Relaxed surfaces of OsBeGe (P3112)

Miller indices refer to the conventional cell with roughly a = 4.5 Å, c = 6.2 Å. A slab's termination, or an adsorbate's site, needn't be the most stable one. Unless it was free, the lattice is the bulk crystal's, which may come from another functional.

A (0001) slab (6 Be, 6 Ge and 6 Os atoms), relaxed in r2SCAN:
18
Lattice="4.4803 0 0 -2.2401 3.88 0 0 0 24.8902" pbc="T T F"
Ge -1.071 3.262 7.022
Be 3.276 0.619 7.232
Os 1.171 1.987 7.317
Os 2.213 0.019 9.339
Ge -0.017 1.211 9.276
Be 2.284 2.552 9.251
Be 1.154 0.676 11.4
Os 3.34 1.93 11.404
Ge 1.177 3.263 11.39
Be 3.326 0.676 13.491
Os 1.141 1.93 13.486
Ge -1.177 3.263 13.5
Os 2.267 0.019 15.551
Ge 0.017 1.211 15.614
Be 2.197 2.552 15.639
Os 3.31 1.987 17.573
Be 1.204 0.619 17.658
Ge 1.071 3.262 17.869

A (11-21) slab (15 Be, 15 Ge and 15 Os atoms), relaxed in r2SCAN:
45
Lattice="7.7356 0 0 -3.8433 6.7133 0 0 0 23.6315" pbc="T T F"
Ge 3.556 3.095 7.144
Ge -1.174 3.664 7.415
Be -2.816 5.419 7.448
Os 2.417 0.885 7.458
Ge -0.041 0.727 7.59
Be 0.335 5.951 7.647
Os 5.3 1.384 7.72
Os 2.627 5.246 8.012
Be 1.318 2.901 8.112
Be 3.601 1.624 9.351
Os 4.983 3.842 9.396
Ge -1.502 6.062 9.351
Be -0.99 2.143 9.511
Os 0.206 4.3 9.671
Ge 1.581 6.665 9.731
Be 3.881 5.976 9.989
Os 1.278 1.5 10.084
Ge 2.592 3.705 10.103
Ge 4.939 2.327 11.412
Be -1.512 4.552 11.444
Os 3.673 0.105 11.472
Os 6.647 0.576 11.816
Ge 0.252 2.889 11.816
Be 1.545 5.118 11.816
Be 2.572 2.184 12.187
Os 3.872 4.475 12.16
Ge -2.564 6.678 12.22
Os -1.463 3.089 13.547
Ge -0.202 5.325 13.528
Be 4.972 0.858 13.643
Ge 2.869 5.918 13.901
Os 1.5 3.55 13.961
Be 0.222 1.44 14.121
Os 2.572 0.754 14.236
Ge 3.877 2.943 14.28
Be -2.51 5.167 14.28
Be -0.267 3.82 15.52
Os 1.118 6.121 15.619
Os -3.562 6.522 15.912
Ge 6.257 1.56 16.041
Be 2.868 4.482 15.984
Be 3.972 1.483 16.183
Ge 1.634 2.036 16.217
Os 5.173 3.772 16.174
Ge -1.21 5.859 16.488

A (10-10) slab (18 Be, 18 Ge and 18 Os atoms), relaxed in r2SCAN with the first 20 atoms held:
54
Lattice="6.3061 0 0 0 8.9605 0 0 0 26.02" pbc="T T F"
Os 0 0 11.07
Os 0 4.48 11.07
Ge 4.204 1.175 11.706
Ge 2.102 3.305 11.706
Ge 4.204 5.656 11.706
Ge 2.102 7.785 11.706
Be 0 2.24 12.434
Be 0 6.72 12.434
Os 2.102 1.139 13.042
Os 4.204 3.341 13.042
Os 2.102 5.619 13.042
Os 4.204 7.822 13.042
Ge 0 0 13.742
Ge 0 4.48 13.742
Be 4.204 1.162 14.301
Be 2.102 3.318 14.301
Be 4.204 5.643 14.301
Be 2.102 7.798 14.301
Os 0 2.24 14.95
Os 0 6.72 14.95
Os 0 6.72 7.561
Ge 2.023 1.215 7.828
Ge 4.283 3.266 7.831
Ge 2.114 5.535 7.77
Ge 4.192 7.906 7.769
Be 0.051 4.665 8.635
Be 6.256 8.775 8.633
Os 4.186 1.131 9.21
Os 2.121 3.349 9.212
Os 4.156 5.562 9.172
Os 2.151 7.879 9.171
Ge 0 2.24 9.8
Ge 0 6.721 9.965
Be 2.081 1.072 10.377
Be 4.225 3.407 10.382
Be 2.11 5.554 10.398
Be 4.196 7.888 10.394
Ge 2.07 1.06 15.551
Ge 4.183 3.414 15.595
Ge 2.121 5.545 15.596
Ge 4.237 7.902 15.552
Be 0 4.48 16.174
Be 0 0.001 16.382
Os 4.204 1.076 16.843
Os 2.102 7.885 16.841
Os 2.06 3.323 16.966
Os 4.246 5.637 16.964
Ge 6.261 2.124 17.796
Ge 0.045 6.836 17.794
Be 2.163 0.992 17.936
Be 4.142 7.968 17.937
Be 4.149 3.494 18.056
Be 2.158 5.467 18.057
Os 0 4.481 18.366

A (2-1-11) slab (15 Be, 15 Ge and 15 Os atoms), relaxed in r2SCAN:
45
Lattice="7.7356 0 0 3.8433 6.7133 0 0 0 23.5625" pbc="T T F"
Ge 7.919 0.724 7.15
Be 6.343 2.856 7.368
Ge 2.748 4.49 7.444
Os 5.071 5.226 7.4
Be 5.179 0.375 7.723
Be 2.488 0.591 7.737
Os 4.026 2.374 7.738
Ge 7.485 5.003 7.747
Os 8.799 2.822 7.981
Os 6.448 1.505 9.325
Be 3.813 5.916 9.265
Ge 5.169 3.698 9.43
Os 9.189 5.362 9.591
Ge 4.011 0.933 9.703
Be 2.741 3.178 9.688
Be 7.564 3.597 9.945
Ge 1.096 1.308 9.957
Os 6.202 5.833 10.096
Os 3.827 4.493 11.407
Be 5.15 2.187 11.465
Ge 10.286 6.665 11.451
Os 2.774 1.619 11.781
Ge 9.167 3.934 11.781
Be 7.884 6.148 11.781
Ge 6.241 4.32 12.111
Be 4.943 6.552 12.098
Os 7.492 2.133 12.156
Os 5.149 0.738 13.467
Ge 3.877 2.921 13.606
Be 10.257 5.158 13.617
Ge 2.754 0.204 13.859
Be 1.437 2.422 13.875
Os 7.916 4.624 13.971
Ge 7.515 0.573 14.132
Os 4.891 5.087 14.238
Be 6.264 2.852 14.298
Os 2.58 3.701 15.582
Os 1.496 0.907 15.825
Be 3.808 1.356 15.825
Be 6.502 5.627 15.839
Ge 9.075 5.925 15.816
Ge 8.031 3.068 16.119
Os 6.238 1.418 16.163
Be 3.771 5.849 16.195
Ge 4.837 3.422 16.413
